Relaxed structures from a DFT study of Y in place of Hf paired with a vacancy of O at the 180° domain wall on (010) in polar orthorhombic (Pca21) HfO2

They can include metastable forms and reference structures, such as a clean host or a free molecule. Learned potentials proposed many of the starting structures, and made any amorphous part.

The defect with the wall at one place (Hf55O111Y, charge +1), relaxed in r2SCAN+rVV10:
167
Lattice="5.0433 5.2312 0 -5.0433 5.2312 0 0.0001 0.0002 35.0619" pbc="T T T"
O -1.268 1.367 0.242
O -3.79 6.48 0.241
O 1.254 6.48 0.241
O -1.268 6.599 0.241
Hf 0.03 2.796 1.162
Hf -2.491 5.05 1.162
Hf 2.552 5.05 1.162
Hf 0.03 8.028 1.163
O -3.137 3.278 2.116
O 1.906 3.278 2.116
O -0.616 4.566 2.116
O -0.616 9.797 2.116
O -0.605 1.949 2.896
O -3.128 5.894 2.896
O 1.916 5.894 2.896
O -0.606 7.18 2.896
Hf 0.049 0.175 3.842
Hf 0.048 5.406 3.842
Hf -2.473 7.667 3.841
Hf 2.57 7.667 3.841
O -1.219 3.856 4.791
O -3.741 3.986 4.791
O 1.302 3.985 4.791
O -1.219 9.087 4.791
O 1.309 1.371 5.226
O -1.213 6.47 5.225
O 3.83 6.47 5.226
O 1.309 6.602 5.226
Hf 0.047 2.788 6.153
Hf -2.474 5.051 6.153
Hf 2.569 5.051 6.153
Hf 0.048 8.019 6.153
O -3.129 3.28 7.121
O 1.914 3.28 7.12
O -0.608 4.558 7.121
O -0.608 9.789 7.121
O -0.606 1.95 7.901
O -3.129 5.887 7.901
O 1.915 5.887 7.901
O -0.606 7.181 7.901
Hf 0.038 0.176 8.833
Hf 0.039 5.407 8.832
Hf -2.484 7.66 8.832
Hf 2.56 7.66 8.832
O 1.264 3.86 9.774
O -1.258 3.973 9.775
O 3.785 3.974 9.777
O 1.263 9.092 9.775
O 1.293 1.365 10.235
O -1.229 6.47 10.232
O 3.814 6.469 10.234
O 1.293 6.596 10.234
Hf -0.011 2.789 11.129
Hf -2.532 5.045 11.126
Hf 2.509 5.045 11.129
Hf -0.012 8.019 11.127
O -1.883 3.278 12.113
O 3.162 3.28 12.115
O 0.636 4.556 12.109
O 0.645 9.78 12.116
O 0.612 1.945 12.887
O -1.911 5.885 12.883
O 3.131 5.889 12.887
O 0.611 7.177 12.887
Hf -0.046 0.168 13.803
Hf -0.05 5.4 13.808
Hf -2.568 7.661 13.807
Hf 2.467 7.666 13.805
O 1.23 3.845 14.784
O -1.298 3.987 14.795
O 3.756 3.992 14.795
O 1.218 9.071 14.817
O -1.319 1.379 15.207
O -3.841 6.44 15.218
O 1.201 6.453 15.22
O -1.314 6.614 15.206
Hf -0.049 2.767 16.117
Hf -2.563 5.044 16.139
Hf 2.487 5.061 16.115
Hf -0.046 8.005 16.137
O 3.173 3.32 17.134
O 0.681 4.511 17.128
O -1.861 3.296 17.162
O 0.699 9.719 17.245
O -1.867 5.923 17.83
O 0.61 1.909 17.85
O 3.125 5.932 17.879
O 0.616 7.175 17.893
Hf -0.111 0.163 18.845
Hf -0.04 5.358 18.762
Hf -2.628 7.675 18.765
Hf 2.427 7.678 18.838
O 1.181 3.775 19.831
O -1.333 4.021 19.763
O 3.707 3.969 19.805
O -1.348 6.599 20.131
O -1.347 1.419 20.21
O -3.854 6.372 20.193
O 1.17 6.383 20.174
O 1.172 9.057 20.185
Hf -2.434 5.117 21.099
Hf -0.073 2.776 21.21
Hf 2.451 5.062 21.184
Hf -0.154 7.836 21.155
O -1.87 3.429 22.204
O 0.658 4.545 22.167
O -1.639 8.726 22.286
O 0.814 1.831 22.73
O -1.761 6.037 22.777
O 3.088 6.049 22.805
O 0.672 7.307 22.876
Y -0.122 0.159 23.928
Hf -0.022 5.416 23.908
Hf -2.546 7.689 23.939
Hf 2.491 7.712 23.922
O 1.177 3.853 24.801
O -1.309 4.05 24.837
O 3.655 3.953 24.948
O 1.228 9.054 24.873
O 1.224 6.46 25.227
O -1.279 6.61 25.223
O 1.271 1.319 25.294
O -1.323 1.417 25.28
Hf -0.041 2.797 26.25
Hf -2.575 5.076 26.246
Hf 2.454 5.062 26.275
Hf -0.054 8.024 26.257
O -1.885 3.313 27.2
O 3.162 3.304 27.249
O 0.632 4.557 27.192
O 0.627 9.799 27.188
O 0.636 1.941 27.948
O -1.865 5.932 27.927
O 3.172 5.927 27.938
O 0.663 7.155 27.925
Hf -0.039 0.177 28.931
Hf -0.038 5.411 28.934
Hf -2.562 7.678 28.946
Hf 2.492 7.686 28.926
O 1.217 3.858 29.863
O -1.302 4.005 29.865
O 3.742 4.007 29.876
O 1.219 9.084 29.857
O -1.295 1.385 30.285
O -3.819 6.469 30.294
O 1.227 6.477 30.284
O -1.292 6.611 30.287
Hf -0.04 8.029 31.25
Hf -0.042 2.795 31.251
Hf -2.563 5.056 31.251
Hf 2.479 5.062 31.25
O -1.906 3.282 32.191
O 3.136 3.283 32.192
O 0.615 4.569 32.192
O 0.619 9.797 32.194
O 0.629 1.952 32.969
O -1.891 5.899 32.968
O 3.154 5.9 32.968
O 0.631 7.182 32.968
Hf -0.018 0.182 33.93
Hf -0.018 5.414 33.929
Hf -2.54 7.668 33.928
Hf 2.503 7.667 33.929
O -1.24 3.864 34.845
O -3.762 3.984 34.846
O 1.281 3.984 34.845
O -1.24 9.096 34.845

The defect with the wall at one place (Hf55O111Y, charge +1), relaxed in r2SCAN+rVV10:
167
Lattice="5.0433 5.2312 0 -5.0433 5.2312 0 0.0001 0.0002 35.0619" pbc="T T T"
O -1.235 1.363 0.225
O -3.756 6.468 0.224
O 1.287 6.469 0.223
O -1.234 6.595 0.224
Hf 0.069 2.788 1.119
Hf -2.451 5.044 1.119
Hf 2.589 5.043 1.116
Hf 0.07 8.018 1.117
O -3.105 3.28 2.106
O 1.94 3.277 2.103
O -0.578 4.555 2.099
O -0.587 9.779 2.106
O -0.555 1.944 2.877
O -3.074 5.888 2.877
O 1.968 5.884 2.873
O -0.554 7.176 2.877
Hf 0.104 0.167 3.793
Hf 0.107 5.398 3.798
Hf -2.409 7.665 3.795
Hf 2.625 7.66 3.798
O -1.172 3.844 4.774
O -3.698 3.991 4.785
O 1.356 3.986 4.785
O -1.16 9.07 4.807
O -1.144 1.208 5.208
O -1.143 6.452 5.21
O -3.667 6.609 5.197
O 1.372 6.613 5.196
Hf 0.106 2.766 6.108
Hf 2.621 5.043 6.13
Hf -2.43 5.059 6.105
Hf 0.104 8.004 6.126
O -3.116 3.32 7.125
O -0.624 4.51 7.119
O 1.918 3.296 7.153
O -0.642 9.718 7.235
O -0.552 1.908 7.841
O 1.925 5.922 7.82
O -3.068 5.931 7.869
O -0.559 7.173 7.882
Hf -4.874 5.393 8.835
Hf 0.098 5.357 8.751
Hf -2.369 7.677 8.827
Hf 2.686 7.674 8.755
O -1.122 3.774 9.821
O -3.648 3.968 9.795
O 1.392 4.019 9.753
O 1.406 6.599 10.121
O -1.111 6.383 10.164
O 3.913 6.372 10.184
O -3.637 6.648 10.201
O -1.112 9.057 10.173
Hf 2.493 5.116 11.088
Hf 0.213 7.836 11.144
Hf 0.133 2.775 11.2
Hf -2.39 5.061 11.174
O 1.932 3.426 12.193
O -0.595 4.545 12.156
O -3.342 3.492 12.275
O -0.751 1.832 12.721
O -3.026 6.046 12.795
O 1.824 6.034 12.769
O -0.61 7.306 12.866
Y -4.859 5.39 13.919
Hf 0.084 5.414 13.898
Hf -2.43 7.71 13.911
Hf 2.608 7.688 13.929
O -1.115 3.851 14.791
O 1.37 4.047 14.826
O -3.593 3.951 14.938
O -1.167 9.053 14.864
O -1.162 6.458 15.217
O 1.34 6.608 15.213
O -1.209 1.318 15.286
O -3.658 6.647 15.27
Hf 0.102 2.795 16.24
Hf 2.637 5.074 16.236
Hf 0.116 8.021 16.247
Hf -2.392 5.06 16.264
O -3.099 3.301 17.239
O 1.947 3.311 17.19
O -0.57 4.555 17.183
O -0.565 9.796 17.179
O -0.573 1.939 17.939
O -3.108 5.924 17.928
O 1.929 5.929 17.918
O -0.6 7.153 17.915
Hf 0.102 0.174 18.921
Hf 0.101 5.409 18.924
Hf -2.429 7.683 18.916
Hf 2.626 7.676 18.935
O -1.156 9.082 19.847
O -1.154 3.855 19.854
O -3.679 4.004 19.867
O 1.365 4.003 19.855
O -1.161 1.235 20.284
O -1.164 6.474 20.274
O -3.685 6.614 20.276
O 1.355 6.608 20.277
Hf 0.105 2.792 21.241
Hf -2.416 5.06 21.241
Hf 2.626 5.054 21.242
Hf 0.103 8.026 21.24
O -3.073 3.28 22.183
O 1.969 3.279 22.182
O -0.552 4.567 22.182
O -0.557 9.795 22.184
O -0.567 1.949 22.959
O -3.091 5.897 22.959
O 1.954 5.897 22.958
O -0.569 7.18 22.958
Hf 0.079 0.18 23.92
Hf 0.08 5.411 23.92
Hf -2.442 7.665 23.92
Hf 2.602 7.666 23.919
O 1.302 3.862 24.835
O -1.22 3.982 24.836
O 3.823 3.982 24.836
O 1.302 9.093 24.835
O -1.192 1.246 25.294
O -1.193 6.478 25.294
O -3.714 6.597 25.294
O 1.33 6.597 25.294
Hf 0.03 2.794 26.215
Hf -2.491 5.048 26.214
Hf 2.552 5.048 26.214
Hf 0.031 8.026 26.215
O -1.846 3.276 27.168
O -4.367 4.565 27.168
O 0.676 4.565 27.168
O -1.846 8.507 27.168
O 0.665 1.948 27.948
O -1.856 5.892 27.948
O 3.187 5.892 27.948
O 0.665 7.179 27.948
Hf 0.011 0.173 28.894
Hf 0.011 5.405 28.894
Hf -2.51 7.666 28.893
Hf 2.533 7.666 28.893
O 1.278 3.854 29.843
O -1.243 3.984 29.843
O 3.8 3.984 29.843
O 1.278 9.085 29.843
O -1.249 1.369 30.278
O -3.771 6.468 30.278
O 1.273 6.468 30.278
O -1.249 6.601 30.278
Hf 0.011 2.787 31.205
Hf -2.51 5.05 31.205
Hf 2.533 5.05 31.205
Hf 0.011 8.018 31.205
O -1.856 3.278 32.172
O -4.377 4.557 32.173
O 0.666 4.557 32.173
O -1.856 8.509 32.173
O 0.665 1.949 32.953
O -1.857 5.886 32.953
O 3.187 5.886 32.953
O 0.664 7.18 32.953
Hf 0.021 0.175 33.885
Hf 0.02 5.406 33.884
Hf -2.502 7.659 33.884
Hf 2.542 7.659 33.884
O -1.206 3.859 34.827
O -3.727 3.972 34.829
O 1.316 3.972 34.827
O -1.205 9.091 34.827

The defect with the wall at one place (Hf55O111Y, charge +1), relaxed in r2SCAN+rVV10:
167
Lattice="5.0433 5.2312 0 -5.0433 5.2312 0 0.0001 0.0002 35.0619" pbc="T T T"
O -1.28 1.367 0.234
O -3.801 6.475 0.234
O 1.242 6.475 0.234
O -1.279 6.598 0.234
Hf 0.021 2.793 1.141
Hf -2.5 5.047 1.141
Hf 2.543 5.048 1.141
Hf 0.022 8.024 1.142
O -3.146 3.278 2.109
O 1.897 3.278 2.109
O -0.625 4.562 2.109
O -0.625 9.793 2.109
O -0.608 1.949 2.889
O -3.13 5.89 2.889
O 1.913 5.89 2.889
O -0.608 7.18 2.889
Hf 0.045 0.173 3.821
Hf 0.046 5.404 3.82
Hf -2.476 7.665 3.82
Hf 2.568 7.664 3.82
O -1.225 3.853 4.785
O -3.747 3.983 4.785
O 1.296 3.983 4.784
O -1.226 9.085 4.783
O 1.31 1.37 5.218
O -1.212 6.466 5.217
O 3.831 6.466 5.219
O 1.31 6.602 5.22
Hf 0.046 2.785 6.134
Hf -2.476 5.051 6.131
Hf 2.566 5.05 6.134
Hf 0.043 8.016 6.131
O -3.139 3.286 7.121
O 1.914 3.279 7.113
O -0.613 4.553 7.115
O -0.612 9.786 7.111
O -0.607 1.951 7.894
O -3.126 5.884 7.893
O 1.918 5.886 7.897
O -0.603 7.181 7.891
Hf 0.044 0.174 8.807
Hf 0.04 5.405 8.813
Hf -2.479 7.655 8.815
Hf 2.557 7.662 8.814
O 1.27 3.859 9.761
O -1.257 3.969 9.771
O 3.796 3.973 9.769
O 1.259 9.094 9.79
O 1.296 1.355 10.229
O -1.222 6.467 10.222
O 3.82 6.465 10.221
O 1.296 6.598 10.233
Hf -0.016 2.773 11.102
Hf -2.527 5.037 11.122
Hf 2.519 5.049 11.1
Hf -0.01 8.017 11.12
O -1.869 3.275 12.123
O 3.166 3.296 12.096
O 0.671 4.537 12.088
O 0.688 9.742 12.201
O -1.883 5.902 12.842
O 0.598 1.927 12.861
O 3.117 5.913 12.883
O 0.606 7.194 12.899
Hf -0.027 5.362 13.747
Hf -0.095 0.166 13.833
Hf -2.614 7.67 13.753
Hf 2.442 7.668 13.821
O -1.319 4.008 14.738
O 1.195 3.785 14.807
O 3.719 3.961 14.78
O -1.328 6.592 15.122
O -1.331 1.407 15.202
O -3.837 6.381 15.188
O 1.186 6.392 15.161
O 1.181 9.069 15.153
Hf -2.419 5.111 16.079
Hf -0.138 7.842 16.13
Hf -0.061 2.777 16.188
Hf 2.459 5.059 16.165
O 0.651 4.553 17.139
O -1.871 3.416 17.177
O -1.642 8.714 17.259
O 0.802 1.845 17.724
O -1.779 6.023 17.77
O 3.079 6.037 17.795
O 0.666 7.311 17.859
Y -0.119 0.161 18.913
Hf -0.023 5.415 18.889
Hf -2.546 7.688 18.921
Hf 2.492 7.71 18.903
O 1.178 3.854 19.781
O -1.307 4.046 19.816
O 3.656 3.951 19.928
O 1.23 9.054 19.856
O 1.224 6.46 20.208
O -1.277 6.608 20.206
O 1.272 1.32 20.28
O -1.323 1.416 20.263
Hf -0.04 2.796 21.231
Hf -2.574 5.074 21.227
Hf -0.053 8.022 21.238
Hf 2.454 5.062 21.255
O -1.883 3.314 22.184
O 3.163 3.304 22.231
O 0.633 4.555 22.175
O 0.628 9.797 22.171
O 0.633 1.94 22.93
O -1.868 5.931 22.908
O 3.169 5.926 22.919
O 0.661 7.153 22.905
Hf -0.044 0.175 23.912
Hf -0.043 5.409 23.916
Hf -2.568 7.678 23.926
Hf 2.487 7.685 23.907
O 1.212 9.079 24.844
O 1.211 3.853 24.851
O -1.308 4.009 24.852
O 3.736 4.01 24.864
O -1.3 1.39 25.264
O -3.824 6.461 25.272
O 1.222 6.469 25.263
O -1.297 6.616 25.265
Hf -0.045 2.791 26.236
Hf -2.566 5.059 26.237
Hf 2.477 5.065 26.236
Hf -0.042 8.024 26.235
O -1.887 3.296 27.196
O 3.156 3.297 27.197
O 0.635 4.553 27.196
O 0.639 9.781 27.198
O 0.641 1.933 27.934
O -1.879 5.917 27.933
O 3.166 5.917 27.933
O 0.643 7.163 27.933
Hf -0.038 0.174 28.914
Hf -0.039 5.405 28.914
Hf -2.56 7.675 28.913
Hf 2.483 7.674 28.914
O 1.221 3.851 29.857
O -1.3 3.996 29.857
O 3.743 3.997 29.857
O 1.221 9.082 29.858
O -1.3 1.377 30.282
O -3.821 6.469 30.282
O 1.222 6.469 30.281
O -1.3 6.609 30.281
Hf -0.043 2.791 31.229
Hf -2.565 5.055 31.229
Hf 2.479 5.055 31.229
Hf -0.043 8.022 31.23
O -1.908 3.281 32.184
O 3.135 3.281 32.184
O 0.614 4.564 32.184
O 0.614 9.795 32.184
O 0.62 1.951 32.962
O -1.901 5.894 32.962
O 3.142 5.894 32.962
O 0.62 7.182 32.962
Hf -0.027 0.179 33.908
Hf -0.027 5.411 33.908
Hf -2.548 7.664 33.908
Hf 2.495 7.664 33.908
O -1.251 3.863 34.837
O -3.773 3.979 34.838
O 1.27 3.979 34.838
O -1.251 9.094 34.837

The defect with the wall at one place (Hf55O111Y, charge +1), relaxed in r2SCAN+rVV10:
167
Lattice="5.0433 5.2312 0 -5.0433 5.2312 0 0.0001 0.0002 35.0619" pbc="T T T"
O -1.286 1.362 0.234
O -3.807 6.47 0.232
O 1.237 6.47 0.232
O -1.286 6.593 0.234
Hf 0.015 2.787 1.14
Hf -2.507 5.042 1.138
Hf 2.537 5.042 1.138
Hf 0.015 8.018 1.14
O -3.155 3.272 2.11
O 1.888 3.272 2.109
O -0.636 4.552 2.111
O -0.635 9.784 2.109
O -0.615 1.94 2.887
O -3.139 5.881 2.886
O 1.905 5.881 2.886
O -0.615 7.171 2.887
Hf 0.04 0.163 3.818
Hf 0.04 5.394 3.818
Hf -2.483 7.656 3.816
Hf 2.561 7.655 3.817
O -1.232 3.837 4.791
O -3.754 3.975 4.789
O 1.288 3.976 4.788
O -1.233 9.07 4.787
O 1.303 1.364 5.214
O -1.219 6.447 5.213
O 3.824 6.448 5.214
O 1.304 6.597 5.215
Hf 0.035 2.768 6.135
Hf -2.487 5.04 6.13
Hf 2.555 5.041 6.134
Hf 0.032 8 6.132
O 1.879 3.28 7.13
O -0.65 4.52 7.141
O 1.866 8.519 7.143
O -0.65 9.754 7.136
O -0.628 1.913 7.875
O -3.151 5.884 7.873
O 1.889 5.884 7.878
O -0.628 7.148 7.872
Hf 0.056 0.145 8.809
Hf 0.043 5.383 8.816
Hf -2.473 7.648 8.807
Hf 2.566 7.649 8.81
O -1.235 3.819 9.801
O -3.739 3.975 9.832
O 1.291 3.966 9.785
O -1.222 9.055 9.795
O -1.21 6.435 10.215
O 3.844 6.434 10.211
O -3.721 6.588 10.219
O 1.322 6.603 10.231
Hf 0.044 2.752 11.114
Hf -2.479 5.045 11.148
Hf 2.579 5.031 11.115
Hf 0.037 8.004 11.147
O 1.87 3.272 12.115
O -0.627 4.508 12.105
O -0.636 9.762 12.147
O 1.828 8.548 12.256
O -0.619 1.901 12.899
O -3.149 5.854 12.914
O 1.935 5.869 12.866
O -0.634 7.134 12.859
Hf 0.09 5.369 13.752
Hf 2.63 7.615 13.822
Hf -2.502 7.672 13.794
Hf 0.056 0.137 13.864
O -1.289 3.961 14.723
O 1.246 3.865 14.779
O 3.76 3.914 14.753
O -1.168 6.434 15.149
O -3.684 6.625 15.234
O 1.327 6.629 15.163
O 3.868 6.434 15.26
O 1.134 9.263 15.284
Hf -2.359 5.104 16.112
Hf -0.104 7.864 16.127
Hf 0.008 2.798 16.175
Hf 2.495 5.063 16.165
O 0.612 4.627 17.084
O -1.852 3.375 17.156
O -1.7 8.682 17.218
O 0.756 1.91 17.782
O -1.835 5.998 17.832
O 3.022 6.001 17.847
O 0.628 7.354 17.89
Y -0.105 0.182 18.919
Hf -0.014 5.432 18.895
Hf -2.544 7.7 18.936
Hf 2.5 7.719 18.904
O 1.189 3.883 19.776
O -1.293 4.051 19.815
O 3.671 3.957 19.919
O 1.246 9.074 19.86
O 1.231 6.481 20.217
O -1.266 6.612 20.222
O 1.28 1.34 20.298
O -1.315 1.427 20.272
Hf -0.033 2.813 21.234
Hf -2.562 5.084 21.228
Hf -0.041 8.036 21.238
Hf 2.465 5.076 21.251
O -1.877 3.325 22.185
O 3.165 3.315 22.226
O -4.41 4.58 22.172
O 0.64 4.572 22.173
O 0.632 1.955 22.936
O -1.867 5.94 22.915
O 3.17 5.936 22.922
O 0.662 7.168 22.911
Hf -0.039 0.186 23.912
Hf -0.039 5.42 23.916
Hf -2.563 7.689 23.924
Hf 2.492 7.695 23.909
O 1.217 9.089 24.845
O 1.216 3.863 24.851
O -1.303 4.017 24.853
O 3.741 4.018 24.863
O -1.296 1.398 25.266
O -3.819 6.471 25.274
O 1.226 6.479 25.264
O -1.293 6.625 25.267
Hf -0.041 2.799 26.236
Hf -2.562 5.066 26.235
Hf 2.48 5.071 26.234
Hf -0.039 8.032 26.235
O -1.884 3.303 27.196
O 3.158 3.304 27.197
O 0.638 4.559 27.197
O 0.641 9.788 27.198
O 0.641 1.938 27.935
O -1.879 5.921 27.933
O 3.166 5.922 27.934
O 0.643 7.168 27.933
Hf -0.038 0.178 28.913
Hf -0.039 5.409 28.913
Hf -2.56 7.679 28.911
Hf 2.483 7.678 28.912
O 1.221 3.854 29.857
O -1.3 3.999 29.857
O 3.743 3.999 29.857
O 1.221 9.084 29.857
O -1.301 1.38 30.282
O -3.822 6.471 30.281
O 1.221 6.471 30.281
O -1.301 6.611 30.281
Hf -0.044 2.792 31.228
Hf -2.566 5.055 31.227
Hf 2.477 5.055 31.227
Hf -0.045 8.023 31.228
O -1.911 3.281 32.184
O 3.132 3.281 32.184
O 0.612 4.563 32.184
O 0.612 9.794 32.184
O 0.615 1.949 32.961
O -1.905 5.892 32.961
O 3.138 5.892 32.961
O 0.615 7.18 32.961
Hf -0.032 0.176 33.906
Hf -0.032 5.407 33.907
Hf -2.554 7.661 33.905
Hf 2.49 7.661 33.905
O -1.257 3.859 34.836
O -3.779 3.974 34.838
O 1.264 3.974 34.838
O -1.257 9.09 34.836

The defect with the wall at one place (Hf55O111Y, charge +1), relaxed in r2SCAN+rVV10:
167
Lattice="5.0433 5.2312 0 -5.0433 5.2312 0 0.0001 0.0002 35.0619" pbc="T T T"
O -1.226 1.368 0.231
O -3.747 6.477 0.23
O 1.296 6.477 0.23
O -1.226 6.6 0.231
Hf 0.074 2.794 1.139
Hf -2.447 5.049 1.137
Hf 2.596 5.049 1.138
Hf 0.074 8.025 1.139
O -3.097 3.28 2.108
O 1.947 3.28 2.107
O -0.576 4.561 2.107
O -0.576 9.792 2.108
O -0.557 1.948 2.885
O -3.08 5.89 2.884
O 1.963 5.89 2.884
O -0.558 7.18 2.884
Hf 0.098 0.172 3.817
Hf 0.097 5.403 3.817
Hf -2.424 7.665 3.816
Hf 2.619 7.665 3.816
O -1.175 3.848 4.787
O -3.697 3.987 4.789
O 1.346 3.986 4.787
O -1.174 9.08 4.787
O -1.162 1.226 5.212
O -1.162 6.459 5.211
O -3.683 6.608 5.212
O 1.36 6.608 5.211
Hf 0.09 2.78 6.134
Hf -2.429 5.053 6.134
Hf 2.611 5.052 6.131
Hf 0.091 8.011 6.132
O -3.118 3.299 7.14
O 1.927 3.297 7.138
O -0.591 4.536 7.134
O -0.601 9.76 7.141
O -0.577 1.928 7.872
O -3.096 5.903 7.872
O 1.946 5.899 7.869
O -0.575 7.16 7.873
Hf 0.103 0.163 8.807
Hf 0.106 5.394 8.812
Hf -2.411 7.668 8.809
Hf 2.624 7.663 8.811
O -1.173 3.836 9.795
O -3.698 3.995 9.805
O 1.354 3.99 9.806
O -1.161 9.064 9.826
O -1.143 1.202 10.221
O -1.142 6.447 10.222
O -3.665 6.611 10.209
O 1.374 6.615 10.208
Hf 0.106 2.762 11.127
Hf 2.62 5.041 11.147
Hf -2.43 5.059 11.123
Hf 0.103 8.001 11.143
O -3.116 3.316 12.142
O -0.623 4.509 12.134
O 1.919 3.29 12.165
O -0.643 9.717 12.25
O 1.919 5.918 12.838
O -0.559 1.906 12.863
O -3.078 5.926 12.887
O -0.567 7.17 12.897
Hf 0.088 5.356 13.768
Hf -2.38 7.669 13.842
Hf 2.675 7.67 13.774
Hf -4.888 5.39 13.857
O -1.135 3.778 14.829
O -3.66 3.96 14.807
O 1.381 4.008 14.755
O 1.393 6.59 15.143
O -1.121 6.392 15.182
O 3.901 6.374 15.215
O -3.647 6.633 15.224
O -1.117 9.063 15.177
Hf 2.479 5.099 16.101
Hf 0.124 2.774 16.209
Hf -2.392 5.053 16.185
Hf 0.203 7.839 16.155
O -0.568 4.563 17.14
O 1.944 3.394 17.174
O -3.316 3.468 17.268
O -0.725 1.858 17.763
O -3 6.017 17.836
O 1.84 6 17.801
O -0.592 7.327 17.904
Y -4.866 5.395 18.939
Hf 0.042 5.419 18.912
Hf -2.453 7.714 18.922
Hf 2.578 7.651 18.941
O 1.26 3.893 19.793
O -1.234 3.994 19.792
O 3.779 3.972 19.825
O 1.355 9.011 19.947
O -1.198 6.49 20.247
O 1.303 6.549 20.232
O -1.235 1.329 20.299
O -3.681 6.633 20.304
Hf 0.029 2.811 21.233
Hf -2.481 5.049 21.249
Hf 2.554 5.07 21.227
Hf 0.016 8.016 21.244
O -1.808 3.315 22.197
O -4.373 4.587 22.167
O 0.688 4.585 22.159
O -1.841 8.529 22.172
O 0.684 1.958 22.941
O -1.821 5.93 22.934
O 3.205 5.917 22.938
O 0.706 7.179 22.926
Hf 0.019 0.187 23.913
Hf 0.026 5.413 23.915
Hf -2.502 7.687 23.916
Hf 2.552 7.684 23.92
O 1.278 3.864 24.847
O 3.801 4.008 24.848
O 1.28 9.092 24.844
O -1.239 4.011 24.854
O -1.232 1.392 25.273
O -3.753 6.478 25.27
O 1.289 6.477 25.268
O -1.23 6.623 25.267
Hf 0.023 2.8 26.235
Hf -2.5 5.068 26.232
Hf 2.544 5.067 26.233
Hf 0.023 8.031 26.232
O -1.824 3.304 27.194
O -4.345 4.561 27.192
O 0.7 4.56 27.194
O -1.824 8.535 27.192
O 0.702 1.94 27.934
O -1.819 5.922 27.932
O 3.224 5.922 27.933
O 0.702 7.171 27.932
Hf 0.022 0.179 28.911
Hf 0.022 5.411 28.911
Hf -2.499 7.681 28.91
Hf 2.544 7.68 28.91
O 1.282 3.857 29.854
O -1.24 4.001 29.854
O 3.804 4.001 29.854
O 1.281 9.088 29.854
O -1.24 1.382 30.279
O -3.761 6.475 30.279
O 1.282 6.475 30.279
O -1.24 6.614 30.279
Hf 0.016 2.796 31.226
Hf -2.506 5.059 31.225
Hf 2.538 5.059 31.225
Hf 0.016 8.027 31.226
O -1.851 3.285 32.181
O -4.372 4.568 32.181
O 0.672 4.568 32.181
O -1.851 8.516 32.181
O 0.676 1.954 32.959
O -1.845 5.897 32.959
O 3.198 5.897 32.959
O 0.675 7.185 32.959
Hf 0.028 0.182 33.905
Hf 0.028 5.413 33.905
Hf -2.493 7.667 33.904
Hf 2.55 7.667 33.904
O -1.197 3.865 34.834
O -3.719 3.981 34.835
O 1.324 3.981 34.835
O -1.197 9.097 34.834
